Relaxed point defects in La4Ga2O9 (P21/c)

Each is one defect in a periodic cell, named by the atoms that it adds and removes. Nearby atoms may have rearranged, and its site needn't be the most stable one. Unless it was free, the lattice is the bulk crystal's, which may come from another functional.

F in place of one O atom (FGa16La32O71, charge -1), loosely relaxed in r2SCAN:
120
Lattice="-4.1064 0 -10.9514 7.985 -11.2124 0.0027 -7.985 -11.2124 -0.0027" pbc="T T T"
O -8.811 -14.187 -10.708
O -0.845 -14.192 -10.721
O -5.392 -3.038 -10.558
O -5.342 -14.247 -10.512
La -3.092 -12.572 -10.162
La 0.816 -12.576 -10.07
La -3.071 -1.357 -10.126
La -7.142 -12.579 -10.007
O 2.846 -11.283 -9.883
O -5.087 -11.298 -9.838
O -9.096 -11.175 -9.786
O -1.165 -11.188 -9.804
O -5.103 -19.582 -9.689
Ga -3.368 -7.724 -9.668
Ga -3.356 -18.936 -9.607
O -5.118 -8.384 -9.635
Ga -6.872 -7.755 -9.52
Ga 1.131 -7.752 -9.533
O -7.024 -17.216 -9.004
O -3.169 -17.22 -8.956
O -7.04 -5.996 -9.031
O -3.193 -6.011 -9.024
La -1.081 -15.84 -8.872
La -1.095 -4.643 -8.876
La -5.131 -15.718 -8.595
La -5.141 -4.493 -8.632
O -2.902 -14.343 -8.407
O -2.907 -3.204 -8.42
O -7.384 -14.369 -8.193
O 0.584 -14.352 -8.225
O -2.807 -8.75 -8.234
O -2.918 -19.965 -8.111
O -7.329 -8.738 -8.015
O 0.728 -8.745 -8.007
La 2.899 -10.159 -7.908
O 4.712 -11.715 -7.752
La -5.08 -10.098 -7.805
La -1.135 -10.247 -7.6
La -9.163 -10.282 -7.508
O -6.996 -11.617 -7.418
O -3.184 -11.6 -7.393
O 0.965 -11.608 -7.442
Ga -3.338 -13.358 -6.895
Ga -3.345 -2.15 -6.941
O -5.088 -14.014 -6.753
O 2.878 -13.984 -6.793
Ga -6.841 -13.328 -6.76
Ga 1.133 -13.325 -6.791
O -5.099 -16.994 -6.566
O -1.061 -16.745 -6.623
O -5.111 -5.695 -6.594
O -1.09 -5.561 -6.643
La -2.967 -18.117 -6.375
La -3.069 -6.98 -6.419
La -7.118 -6.987 -6.254
La 0.783 -6.935 -6.285
O -4.834 -8.632 -5.886
O -1.278 -19.666 -5.692
O -1.371 -8.563 -5.748
F -10.014 -11.182 -5.492
O -2.834 -2.696 -5.279
O -2.76 -13.806 -5.229
O 0.677 -13.745 -5.069
O -7.288 -13.756 -5.041
La -5.029 -15.43 -4.659
La 2.987 -15.407 -4.691
La -1.077 -15.39 -4.511
La -1.108 -4.185 -4.535
O 0.968 -16.695 -4.357
Ga 2.907 -9.033 -4.384
O 0.948 -5.469 -4.397
O -3.071 -16.79 -4.32
O 1.004 -8.412 -4.292
O -3.083 -5.636 -4.335
Ga -5.285 -9.073 -4.164
O -7.025 -8.405 -4.155
Ga -0.738 -9.052 -4.1
Ga -0.806 -20.247 -4.023
O -0.96 -10.801 -3.598
La 5.004 -12.077 -3.457
O -5.109 -10.791 -3.531
La -3.006 -12.143 -3.376
O 2.849 -10.737 -3.41
O -0.862 -21.884 -3.196
La 0.965 -12.251 -3.157
La -7.061 -12.282 -3.106
O 3.168 -13.652 -2.961
O -4.824 -13.659 -2.929
O -1.325 -2.412 -2.753
O -1.353 -13.647 -2.713
O -4.73 -8.047 -2.732
O 3.2 -8.005 -2.735
O -1.209 -8.069 -2.584
O -1.243 -19.191 -2.541
La 1.023 -6.749 -2.4
La 0.997 -17.898 -2.317
La -3.077 -17.758 -2.093
La -3.04 -6.555 -2.117
O -0.969 -5.172 -1.991
O 2.867 -5.178 -1.958
O -0.94 -16.384 -1.924
O 2.902 -16.396 -1.935
Ga 2.72 -14.636 -1.454
Ga -5.279 -14.647 -1.423
Ga -0.779 -14.667 -1.285
O 0.969 -14.001 -1.305
Ga -0.798 -3.465 -1.318
O 0.956 -2.812 -1.285
O 4.971 -11.202 -1.157
O -2.986 -11.218 -1.147
O 0.906 -11.094 -1.104
O -6.994 -11.101 -1.046
La 2.985 -9.797 -1.024
La -4.972 -9.815 -0.909
La -1.065 -21.036 -0.843
La -1.057 -9.799 -0.799
O 1.285 -19.339 -0.356
O 1.168 -8.169 -0.436
O -3.277 -8.211 -0.257
O 4.646 -8.192 -0.242

F in place of one O atom (FGa16La32O71, atomic moments summing to 0.6 μB), loosely relaxed in r2SCAN:
120
Lattice="-4.1064 0 -10.9514 7.985 -11.2124 0.0027 -7.985 -11.2124 -0.0027" pbc="T T T"
O -8.797 -14.207 -10.709
O -0.79 -14.22 -10.7
O -5.348 -14.254 -10.522
O -5.335 -3.056 -10.536
La -3.043 -1.396 -10.155
La -3.082 -12.6 -10.119
La -7.125 -12.601 -10.016
La 0.868 -12.625 -10.019
O -5.085 -11.321 -9.822
O 2.934 -11.324 -9.845
O -9.108 -11.186 -9.803
O -1.122 -11.225 -9.78
O -5.081 -19.614 -9.701
Ga -3.329 -7.731 -9.653
Ga -3.332 -18.948 -9.649
O -5.079 -8.397 -9.647
Ga -6.831 -7.763 -9.54
Ga 1.154 -7.766 -9.538
O -6.997 -17.239 -8.975
O -3.151 -17.237 -8.977
O -6.993 -6.009 -9.038
O -3.156 -6.017 -9.003
La -1.043 -15.862 -8.872
La -1.06 -4.647 -8.852
La -5.109 -15.7 -8.599
La -5.101 -4.506 -8.617
O -2.866 -14.37 -8.383
O -2.868 -3.145 -8.405
O -2.814 -19.985 -8.205
O -7.355 -14.366 -8.198
O 0.636 -14.381 -8.195
O -2.775 -8.769 -8.222
O 0.702 -8.785 -8.056
O -7.292 -8.744 -8.031
La 2.938 -10.155 -7.874
La -5.042 -10.117 -7.804
La -9.103 -10.255 -7.572
La -1.095 -10.268 -7.568
O -7.002 -11.609 -7.404
O -3.145 -11.614 -7.406
O 1.019 -11.633 -7.43
O 4.827 -11.619 -7.437
Ga -3.303 -13.363 -6.883
Ga -3.306 -2.152 -6.895
Ga -6.818 -13.325 -6.762
Ga 1.18 -13.343 -6.762
O -5.061 -13.968 -6.747
O 2.931 -14.005 -6.75
O -5.063 -16.86 -6.573
O -1.021 -16.781 -6.629
O -5.078 -5.719 -6.585
O -1.073 -5.552 -6.632
La -2.969 -18.127 -6.445
La -3.021 -7.005 -6.409
F 2.97 -8.323 -6.256
La -7.062 -6.991 -6.273
La 0.859 -6.947 -6.326
O -4.81 -8.645 -5.897
O -1.36 -19.777 -5.733
O -1.301 -8.572 -5.731
O -2.73 -13.828 -5.219
O -2.739 -2.599 -5.224
O -7.276 -13.786 -5.051
O 0.715 -13.772 -5.047
La -5.002 -15.435 -4.671
La 2.993 -15.439 -4.673
La -1.05 -15.42 -4.524
La -1.073 -4.21 -4.531
O 1.001 -16.721 -4.361
O 0.975 -5.526 -4.396
O -3.038 -16.838 -4.345
O 1.107 -8.535 -4.311
O -3.058 -5.633 -4.332
Ga -5.278 -9.108 -4.189
O -7.029 -8.445 -4.208
Ga -0.809 -20.274 -4.067
Ga 2.876 -9.241 -4.123
Ga -0.672 -9.095 -4.096
O -0.93 -10.832 -3.565
O -8.941 -10.811 -3.538
O -5.1 -10.82 -3.54
La -2.988 -12.167 -3.369
La 4.971 -12.159 -3.34
O 2.817 -10.881 -3.2
La -7.052 -12.317 -3.139
La 0.925 -12.35 -3.077
O -4.809 -13.668 -2.926
O 3.188 -13.728 -2.922
O -4.721 -8.073 -2.759
O -1.32 -13.683 -2.702
O 3.231 -8.058 -2.711
O -1.319 -2.45 -2.716
O -1.138 -8.087 -2.598
O -1.217 -19.287 -2.547
La 1.05 -6.764 -2.385
La 1.023 -17.941 -2.331
La -3.042 -17.796 -2.111
La -3.01 -6.592 -2.13
O -0.926 -5.214 -1.964
O 2.908 -5.206 -1.961
O 2.924 -16.459 -1.899
O -0.929 -16.434 -1.931
Ga -5.249 -14.675 -1.429
Ga 2.742 -14.703 -1.409
Ga -0.768 -14.723 -1.274
Ga -0.763 -3.505 -1.298
O 0.985 -2.83 -1.284
O 0.989 -14.074 -1.246
O -2.979 -11.234 -1.149
O 5.031 -11.244 -1.111
O -7.021 -11.113 -1.105
O 0.907 -11.134 -1.036
La -4.964 -9.828 -0.94
La 3 -9.845 -0.887
La -1.041 -21.052 -0.825
La -1.043 -9.827 -0.792
O 1.278 -19.378 -0.402
O 1.225 -8.178 -0.417
O -3.253 -8.24 -0.269
O 4.689 -8.212 -0.254

F in place of one O atom (FGa16La32O71, charge +1), loosely relaxed in r2SCAN:
120
Lattice="-4.1064 0 -10.9514 7.985 -11.2124 0.0027 -7.985 -11.2124 -0.0027" pbc="T T T"
O -8.793 -14.193 -10.719
O -0.797 -14.2 -10.705
O -5.348 -14.276 -10.519
O -5.333 -3.031 -10.534
La -3.04 -1.39 -10.168
La -3.066 -12.603 -10.135
La -7.108 -12.6 -10.02
La 0.868 -12.617 -10.017
O -5.054 -11.321 -9.854
O 2.931 -11.313 -9.847
O -9.104 -11.184 -9.808
O -1.116 -11.193 -9.774
O -5.08 -19.609 -9.707
Ga -3.327 -18.949 -9.653
O -5.079 -8.399 -9.658
Ga -3.334 -7.721 -9.66
Ga -6.83 -7.761 -9.545
Ga 1.161 -7.762 -9.513
O -7.015 -17.237 -8.958
O -3.144 -17.239 -8.984
O -6.998 -6.007 -9.041
O -3.169 -6.006 -9.009
La -1.044 -15.854 -8.88
La -1.071 -4.633 -8.877
La -5.105 -15.725 -8.605
La -5.11 -4.498 -8.625
O -2.875 -14.368 -8.4
O -2.867 -3.132 -8.412
O -2.844 -19.981 -8.187
O -7.349 -14.381 -8.21
O 0.63 -14.37 -8.205
O -2.759 -8.761 -8.239
O 0.769 -8.765 -7.988
O -7.294 -8.746 -8.038
La 2.945 -10.155 -7.896
La -5.041 -10.117 -7.821
La -9.089 -10.261 -7.586
La -1.103 -10.261 -7.557
O -6.979 -11.627 -7.428
O -3.149 -11.622 -7.404
O 1.018 -11.623 -7.436
O 4.825 -11.606 -7.43
Ga -3.311 -13.376 -6.889
Ga -3.312 -2.143 -6.902
O 2.928 -13.998 -6.758
Ga -6.809 -13.344 -6.776
Ga 1.178 -13.336 -6.771
O -5.06 -14.031 -6.747
O -5.078 -17.01 -6.569
O -1.03 -16.79 -6.632
O -5.098 -5.705 -6.589
O -1.081 -5.545 -6.635
La -2.938 -18.14 -6.445
La -3.065 -6.984 -6.424
La -7.057 -7 -6.277
La 0.793 -6.898 -6.342
O -4.831 -8.64 -5.911
O -1.364 -19.8 -5.727
F 3.369 -8.804 -5.735
O -1.369 -8.56 -5.739
O -2.732 -13.838 -5.226
O -2.742 -2.584 -5.23
O -7.281 -13.777 -5.063
O 0.711 -13.778 -5.058
La -5.001 -15.462 -4.667
La 2.98 -15.432 -4.677
La -1.053 -15.422 -4.526
La -1.092 -4.183 -4.533
O 0.993 -16.721 -4.366
O 0.957 -5.502 -4.386
O -3.043 -16.852 -4.337
O 0.992 -8.442 -4.347
O -3.066 -5.621 -4.336
Ga -5.274 -9.101 -4.193
O -7.026 -8.438 -4.195
Ga -0.795 -20.272 -4.061
Ga -0.776 -9.059 -4.093
Ga 2.633 -9.154 -4.024
O -0.929 -10.807 -3.573
O 2.87 -10.866 -3.544
O -8.947 -10.807 -3.537
O -5.093 -10.815 -3.547
La -2.987 -12.17 -3.383
La 4.993 -12.177 -3.354
La -7.045 -12.316 -3.153
La 0.923 -12.357 -3.112
O -4.805 -13.68 -2.947
O 3.17 -13.687 -2.922
O -4.719 -8.064 -2.765
O -1.303 -13.669 -2.713
O 3.234 -8.06 -2.719
O -1.317 -2.453 -2.719
O -1.165 -8.059 -2.583
O -1.237 -19.284 -2.548
La 1.021 -17.932 -2.335
La 0.995 -6.686 -2.334
La -3.029 -17.772 -2.096
La -3.036 -6.57 -2.121
O 2.905 -5.202 -1.96
O -0.941 -16.426 -1.937
O 2.91 -16.434 -1.916
O -0.935 -5.203 -1.938
Ga -5.244 -14.665 -1.437
Ga 2.738 -14.681 -1.415
Ga -0.769 -14.715 -1.279
O 0.984 -14.057 -1.255
Ga -0.76 -3.488 -1.29
O 0.99 -2.825 -1.293
O -2.968 -11.234 -1.16
O 4.997 -11.221 -1.128
O -7.02 -11.107 -1.117
O 0.973 -11.109 -1.094
La -4.955 -9.823 -0.946
La -1.033 -21.054 -0.834
La -1.033 -9.827 -0.806
La 3.015 -9.821 -0.833
O 1.271 -19.381 -0.407
O 1.231 -8.156 -0.426
O -3.256 -8.235 -0.274
O 4.67 -8.193 -0.224

F in place of one O atom (FGa16La32O71, charge +1), relaxed in HSE06:
120
Lattice="-4.1064 0 -10.9514 7.985 -11.2124 0.0027 -7.985 -11.2124 -0.0027" pbc="T T T"
O -8.793 -14.21 -10.722
O -0.799 -14.216 -10.704
O -5.355 -14.296 -10.525
O -5.34 -3.052 -10.541
La -3.037 -1.386 -10.172
La -3.067 -12.595 -10.138
La -7.107 -12.61 -10.025
La 0.866 -12.624 -10.025
O -5.057 -11.33 -9.856
O 2.933 -11.322 -9.857
O -9.099 -11.194 -9.813
O -1.117 -11.194 -9.784
O -5.081 -19.608 -9.718
Ga -3.334 -18.936 -9.653
O -5.079 -8.403 -9.662
Ga -3.341 -7.713 -9.658
Ga 1.166 -7.75 -9.514
Ga -6.824 -7.749 -9.548
O -3.142 -17.233 -8.978
O -6.993 -6.004 -9.033
O -3.173 -6.006 -9.001
O -7.013 -17.234 -8.946
La -1.035 -15.844 -8.863
La -1.073 -4.618 -8.858
La -5.104 -15.721 -8.593
La -5.109 -4.498 -8.612
O -2.877 -14.359 -8.396
O -2.872 -3.122 -8.406
O -2.848 -19.969 -8.193
O -7.345 -14.368 -8.205
O 0.637 -14.359 -8.202
O -2.766 -8.752 -8.241
O 0.772 -8.755 -7.994
O -7.29 -8.733 -8.045
La 2.944 -10.157 -7.919
La -5.041 -10.115 -7.828
La -9.091 -10.247 -7.606
La -1.106 -10.248 -7.572
O -6.976 -11.624 -7.436
O -3.151 -11.622 -7.411
O 1.021 -11.623 -7.443
O 4.823 -11.608 -7.435
Ga -3.316 -13.368 -6.888
Ga -3.321 -2.137 -6.898
O 2.924 -14.003 -6.751
Ga -6.806 -13.331 -6.773
Ga 1.181 -13.327 -6.769
O -5.061 -14.03 -6.742
O -5.07 -17.012 -6.565
O -1.03 -16.791 -6.627
O -5.096 -5.716 -6.581
O -1.08 -5.548 -6.632
La -2.931 -18.137 -6.445
La -3.057 -6.992 -6.417
La -7.06 -6.992 -6.275
La 0.797 -6.894 -6.333
O -4.818 -8.656 -5.903
O -1.363 -19.814 -5.726
F 3.379 -8.825 -5.732
O -1.368 -8.58 -5.731
O -2.735 -13.823 -5.228
O -2.747 -2.576 -5.231
O -7.295 -13.754 -5.07
O 0.699 -13.761 -5.064
La -4.997 -15.468 -4.67
La 2.981 -15.441 -4.677
La -1.057 -15.414 -4.533
La -1.091 -4.181 -4.539
O 0.99 -16.712 -4.371
O 0.961 -5.488 -4.387
O -3.04 -16.844 -4.343
O 0.998 -8.451 -4.35
O -3.063 -5.617 -4.339
Ga -5.276 -9.106 -4.193
O -7.023 -8.433 -4.202
Ga -0.786 -20.281 -4.066
Ga -0.768 -9.075 -4.091
Ga 2.631 -9.169 -4.02
O -0.932 -10.814 -3.561
O 2.868 -10.873 -3.541
O -8.943 -10.808 -3.529
O -5.093 -10.813 -3.541
La -2.99 -12.182 -3.366
La 4.991 -12.193 -3.339
La 0.924 -12.356 -3.105
La -7.035 -12.316 -3.147
O -4.807 -13.69 -2.944
O 3.163 -13.703 -2.912
O -4.724 -8.073 -2.766
O -1.297 -13.678 -2.711
O 3.227 -8.073 -2.722
O -1.308 -2.461 -2.719
O -1.232 -19.293 -2.558
O -1.163 -8.074 -2.586
La 1.02 -17.931 -2.344
La 0.99 -6.69 -2.35
La -3.032 -17.782 -2.119
La -3.038 -6.579 -2.134
O 2.899 -5.202 -1.967
O -0.941 -16.424 -1.945
O 2.906 -16.437 -1.92
O -0.931 -5.203 -1.945
Ga -5.25 -14.671 -1.437
Ga 2.728 -14.693 -1.408
Ga -0.766 -14.722 -1.279
Ga -0.757 -3.495 -1.291
O 0.988 -2.823 -1.29
O 0.981 -14.053 -1.248
O -2.969 -11.233 -1.153
O 4.995 -11.216 -1.127
O -7.019 -11.103 -1.113
O 0.97 -11.1 -1.089
La -4.953 -9.818 -0.94
La -1.033 -21.058 -0.838
La -1.037 -9.833 -0.8
La 3.015 -9.814 -0.831
O 1.281 -19.36 -0.398
O 1.234 -8.138 -0.418
O -3.259 -8.219 -0.269
O 4.665 -8.173 -0.22

F in place of one O atom (FGa16La32O71, atomic moments summing to 0.6 μB), relaxed in HSE06:
120
Lattice="-4.1064 0 -10.9514 7.985 -11.2124 0.0027 -7.985 -11.2124 -0.0027" pbc="T T T"
O -8.801 -14.224 -10.706
O -0.782 -14.243 -10.699
O -5.354 -14.281 -10.525
O -5.344 -3.082 -10.536
La -3.044 -1.391 -10.16
La -3.079 -12.593 -10.121
La -7.116 -12.612 -10.019
La 0.867 -12.634 -10.025
O 2.931 -11.339 -9.867
O -5.08 -11.333 -9.828
O -9.106 -11.207 -9.807
O -1.119 -11.228 -9.791
O -5.077 -19.622 -9.713
O -5.078 -8.396 -9.651
Ga -3.334 -7.722 -9.651
Ga -3.336 -18.94 -9.648
Ga -6.823 -7.751 -9.537
Ga 1.162 -7.759 -9.548
O -6.992 -17.243 -8.963
O -3.151 -17.24 -8.961
O -6.99 -6.008 -9.014
O -3.157 -6.014 -8.998
La -1.034 -15.851 -8.853
La -1.06 -4.642 -8.835
La -5.107 -15.7 -8.581
La -5.099 -4.509 -8.604
O -2.87 -14.367 -8.375
O -2.87 -3.137 -8.394
O -2.797 -19.98 -8.223
O -7.352 -14.364 -8.19
O 0.643 -14.371 -8.189
O -2.781 -8.76 -8.226
O 0.684 -8.778 -8.085
O -7.284 -8.736 -8.033
La 2.933 -10.165 -7.906
La -5.044 -10.115 -7.812
La -1.098 -10.252 -7.583
La -9.097 -10.245 -7.59
O -7.001 -11.616 -7.407
O -3.145 -11.624 -7.422
O 1.025 -11.637 -7.445
O 4.821 -11.622 -7.439
Ga -3.311 -13.361 -6.878
Ga -3.312 -2.147 -6.887
Ga -6.816 -13.324 -6.759
Ga 1.183 -13.336 -6.758
O -5.065 -13.971 -6.737
O 2.929 -14.009 -6.743
O -5.065 -16.854 -6.56
O -1.032 -16.784 -6.626
O -5.079 -5.727 -6.58
O -1.057 -5.565 -6.63
La -2.974 -18.127 -6.452
F 2.975 -8.32 -6.374
La -3.019 -7.007 -6.409
La -7.075 -6.984 -6.276
La 0.877 -6.954 -6.328
O -4.793 -8.664 -5.886
O -1.368 -19.79 -5.729
O -1.303 -8.586 -5.728
O -2.734 -13.82 -5.22
O -2.739 -2.589 -5.223
O -7.292 -13.769 -5.056
O 0.7 -13.752 -5.052
La 2.994 -15.451 -4.673
La -5.002 -15.446 -4.667
La -1.06 -15.419 -4.529
La -1.066 -4.214 -4.536
O 0.994 -16.711 -4.373
O 0.977 -5.528 -4.397
O -3.04 -16.845 -4.348
O 1.102 -8.528 -4.325
O -3.051 -5.629 -4.338
Ga -5.28 -9.108 -4.185
O -7.028 -8.438 -4.211
Ga -0.802 -20.279 -4.071
Ga 2.851 -9.227 -4.08
Ga -0.673 -9.102 -4.096
O -0.923 -10.832 -3.556
O -8.947 -10.805 -3.525
O -5.105 -10.815 -3.533
La -2.988 -12.179 -3.354
La 4.981 -12.185 -3.32
O 2.833 -10.873 -3.194
La 0.927 -12.352 -3.067
La -7.047 -12.319 -3.129
O -4.815 -13.674 -2.916
O 3.186 -13.736 -2.912
O -4.72 -8.079 -2.759
O -1.307 -13.691 -2.7
O 3.209 -8.05 -2.682
O -1.313 -2.462 -2.708
O -1.223 -19.291 -2.559
O -1.127 -8.091 -2.6
La 1.045 -6.758 -2.385
La 1.019 -17.936 -2.346
La -3.04 -17.794 -2.122
La -3.01 -6.596 -2.145
O -0.924 -5.209 -1.968
O 2.906 -5.201 -1.965
O 2.921 -16.456 -1.919
O -0.93 -16.43 -1.941
Ga -5.255 -14.679 -1.423
Ga 2.739 -14.713 -1.403
Ga -0.762 -14.73 -1.272
Ga -0.759 -3.511 -1.291
O 0.983 -2.828 -1.276
O 0.992 -14.072 -1.239
O -2.977 -11.226 -1.141
O 5.028 -11.247 -1.111
O -7.023 -11.101 -1.1
O 0.913 -11.126 -1.034
La -4.965 -9.818 -0.927
La 2.998 -9.837 -0.875
La -1.049 -21.059 -0.832
La -1.038 -9.828 -0.785
O 1.281 -19.347 -0.398
O 1.236 -8.158 -0.406
O -3.256 -8.214 -0.261
O 4.695 -8.194 -0.26

F in place of one O atom (FGa16La32O71, charge -1), relaxed in HSE06:
120
Lattice="-4.1064 0 -10.9514 7.985 -11.2124 0.0027 -7.985 -11.2124 -0.0027" pbc="T T T"
O -8.803 -14.207 -10.712
O -0.845 -14.211 -10.726
O -5.4 -3.061 -10.568
O -5.349 -14.266 -10.517
La -3.092 -12.565 -10.163
La 0.813 -12.592 -10.084
La -3.073 -1.349 -10.122
La -7.137 -12.581 -10.002
O 2.841 -11.288 -9.891
O -5.087 -11.305 -9.844
O -9.095 -11.185 -9.781
O -1.162 -11.195 -9.81
O -5.106 -19.584 -9.698
Ga -3.369 -7.717 -9.669
Ga -3.363 -18.931 -9.605
O -5.117 -8.386 -9.637
Ga -6.868 -7.753 -9.511
Ga 1.134 -7.741 -9.542
O -7.023 -17.212 -9.005
O -3.176 -17.219 -8.954
O -7.039 -5.999 -9.022
O -3.192 -6.012 -9.019
La -1.078 -15.828 -8.858
La -1.091 -4.632 -8.855
La -5.134 -15.712 -8.586
La -5.138 -4.494 -8.625
O -2.907 -14.333 -8.398
O -2.906 -3.197 -8.412
O -7.38 -14.361 -8.187
O 0.583 -14.344 -8.223
O -2.809 -8.741 -8.239
O -2.923 -19.96 -8.113
O -7.326 -8.733 -8.006
O 0.725 -8.734 -8.02
La 2.889 -10.155 -7.922
La -5.082 -10.1 -7.815
O 4.693 -11.718 -7.744
La -1.139 -10.237 -7.616
O 0.964 -11.606 -7.456
La -9.174 -10.279 -7.493
O -6.985 -11.62 -7.429
O -3.184 -11.599 -7.405
Ga -3.343 -13.346 -6.891
Ga -3.355 -2.15 -6.935
O 2.871 -13.991 -6.792
Ga -6.835 -13.321 -6.757
Ga 1.133 -13.314 -6.796
O -5.086 -14.015 -6.745
O -5.098 -16.992 -6.562
O -1.071 -16.75 -6.617
O -5.11 -5.708 -6.591
O -1.087 -5.571 -6.635
La -2.971 -18.124 -6.381
La -3.069 -6.99 -6.416
La 0.793 -6.934 -6.283
La -7.119 -6.977 -6.248
O -4.82 -8.658 -5.88
O -1.285 -19.671 -5.682
O -1.372 -8.58 -5.743
F -9.955 -11.253 -5.499
O -2.851 -2.706 -5.28
O -2.762 -13.784 -5.229
O 0.662 -13.715 -5.08
O -7.298 -13.739 -5.047
La -5.031 -15.432 -4.661
La 2.992 -15.414 -4.695
La -1.075 -15.374 -4.512
La -1.109 -4.178 -4.535
O 0.964 -16.681 -4.362
Ga 2.889 -9.048 -4.378
O 0.947 -5.46 -4.398
O -3.07 -16.779 -4.332
O 0.994 -8.401 -4.29
O -3.078 -5.638 -4.34
Ga -5.282 -9.084 -4.164
O -7.015 -8.397 -4.162
Ga -0.742 -9.053 -4.095
Ga -0.792 -20.236 -4.023
O -0.962 -10.794 -3.577
La 5.012 -12.082 -3.466
O -5.111 -10.796 -3.528
La -3.002 -12.151 -3.357
O 2.844 -10.745 -3.405
O -0.858 -21.874 -3.206
La -7.058 -12.284 -3.1
La 0.963 -12.253 -3.144
O 3.17 -13.658 -2.96
O -4.826 -13.665 -2.924
O -1.323 -2.415 -2.753
O -1.35 -13.651 -2.705
O -4.724 -8.06 -2.736
O 3.195 -8.012 -2.74
O -1.21 -8.074 -2.58
O -1.234 -19.187 -2.544
La 1.022 -6.75 -2.406
La 0.997 -17.893 -2.326
La -3.081 -17.768 -2.116
La -3.042 -6.564 -2.129
O -0.97 -5.169 -1.994
O 2.867 -5.176 -1.965
O -0.939 -16.379 -1.932
O 2.901 -16.395 -1.944
Ga 2.72 -14.641 -1.457
Ga -5.283 -14.653 -1.422
Ga -0.773 -14.674 -1.283
O 0.971 -14 -1.298
Ga -0.793 -3.468 -1.322
O 0.956 -2.809 -1.284
O 4.967 -11.203 -1.163
O -2.993 -11.214 -1.136
O 0.904 -11.086 -1.097
O -6.984 -11.097 -1.044
La 2.982 -9.796 -1.034
La -1.067 -21.051 -0.86
La -4.97 -9.8 -0.896
La -1.06 -9.804 -0.793
O 1.173 -8.149 -0.431
O 1.298 -19.314 -0.346
O -3.276 -8.197 -0.246
O 4.645 -8.177 -0.245

Sn in place of one Ga atom (Ga15La32O72Sn, charge +1), loosely relaxed in r2SCAN:
120
Lattice="-4.1064 0 -10.9514 7.985 -11.2124 0.0027 -7.985 -11.2124 -0.0027" pbc="T T T"
O -8.791 -14.196 -10.707
O -0.798 -14.197 -10.699
O -5.355 -14.254 -10.524
O -5.346 -3.042 -10.527
La -3.045 -1.385 -10.161
La -3.068 -12.599 -10.127
La -7.121 -12.592 -10.012
La 0.872 -12.609 -10.01
O 2.928 -11.324 -9.884
O -5.053 -11.32 -9.845
O -9.108 -11.19 -9.811
O -1.12 -11.19 -9.769
O -5.086 -19.595 -9.713
Ga -3.331 -18.93 -9.685
O -5.087 -8.396 -9.664
Ga -3.344 -7.719 -9.65
Ga -6.839 -7.759 -9.535
Ga 1.152 -7.752 -9.527
O -7.007 -17.227 -8.967
O -3.157 -17.222 -9.009
O -6.998 -6.007 -9.023
O -3.172 -6.004 -9.004
La -1.042 -15.853 -8.868
La -1.07 -4.634 -8.867
La -5.11 -15.699 -8.607
La -5.112 -4.498 -8.609
O -2.874 -14.358 -8.396
O -2.873 -3.134 -8.404
O -2.782 -19.969 -8.258
O -7.358 -14.37 -8.202
O 0.633 -14.356 -8.199
O -2.773 -8.762 -8.233
O 0.713 -8.754 -8.024
O -7.282 -8.747 -8.023
La 2.949 -10.125 -7.904
La -5.043 -10.115 -7.81
La -9.097 -10.256 -7.584
La -1.105 -10.262 -7.541
O -6.988 -11.618 -7.424
O -3.148 -11.615 -7.398
O 1.022 -11.609 -7.417
O 4.823 -11.606 -7.421
Ga -3.312 -13.366 -6.884
Ga -3.312 -2.142 -6.894
Ga -6.818 -13.33 -6.768
Ga 1.181 -13.324 -6.76
O -5.065 -13.994 -6.748
O 2.927 -13.997 -6.741
O -5.087 -16.919 -6.582
O -1.029 -16.781 -6.634
O -5.092 -5.71 -6.58
O -1.057 -5.558 -6.633
La -2.982 -18.153 -6.479
La -3.048 -6.986 -6.415
La -7.074 -6.986 -6.285
La 0.85 -6.912 -6.348
O 3.217 -8.616 -6.001
O -4.815 -8.64 -5.904
O -1.407 -19.814 -5.721
O -1.373 -8.579 -5.722
O -2.743 -13.84 -5.219
O -2.731 -2.605 -5.229
O -7.283 -13.782 -5.057
O 0.698 -13.776 -5.054
La -4.997 -15.446 -4.675
La 2.981 -15.441 -4.673
La -1.07 -15.438 -4.55
La -1.073 -4.214 -4.546
O 0.986 -16.716 -4.37
O 0.981 -5.513 -4.367
O -3.062 -16.864 -4.323
O -3.062 -5.623 -4.325
Ga -5.281 -9.101 -4.195
Sn 2.741 -9.113 -4.217
O -7.036 -8.444 -4.214
O 0.923 -8.405 -4.23
Ga -0.806 -20.274 -4.066
Ga -0.841 -9.056 -4.055
O 2.888 -10.925 -3.588
O -0.943 -10.812 -3.556
O -8.954 -10.808 -3.523
O -5.097 -10.816 -3.549
La -3.001 -12.172 -3.377
La 5.019 -12.225 -3.342
La -7.034 -12.319 -3.151
La 0.892 -12.383 -3.101
O -4.808 -13.68 -2.932
O 3.162 -13.695 -2.915
O -4.735 -8.062 -2.764
O -1.298 -13.67 -2.717
O 3.266 -8.069 -2.683
O -1.3 -2.475 -2.717
O -1.248 -19.276 -2.559
O -1.22 -8.064 -2.543
La 1.011 -17.935 -2.347
La 0.963 -6.658 -2.296
La -3.003 -17.732 -2.072
La -3.06 -6.566 -2.098
O -0.94 -16.418 -1.93
O 2.893 -16.433 -1.912
O -0.941 -5.212 -1.918
O 2.899 -5.211 -1.927
Ga -5.244 -14.668 -1.423
Ga 2.733 -14.682 -1.405
Ga -0.774 -14.709 -1.275
Ga -0.759 -3.497 -1.276
O 0.987 -2.835 -1.28
O 0.979 -14.055 -1.244
O -2.972 -11.234 -1.157
O 4.98 -11.224 -1.138
O -7.022 -11.115 -1.124
O 0.977 -11.107 -1.097
La -4.966 -9.826 -0.941
La -1.037 -21.054 -0.841
La -1.042 -9.833 -0.792
La 3.012 -9.826 -0.793
O 1.244 -19.387 -0.439
O 1.231 -8.154 -0.416
O -3.289 -8.229 -0.254
O 4.669 -8.185 -0.239
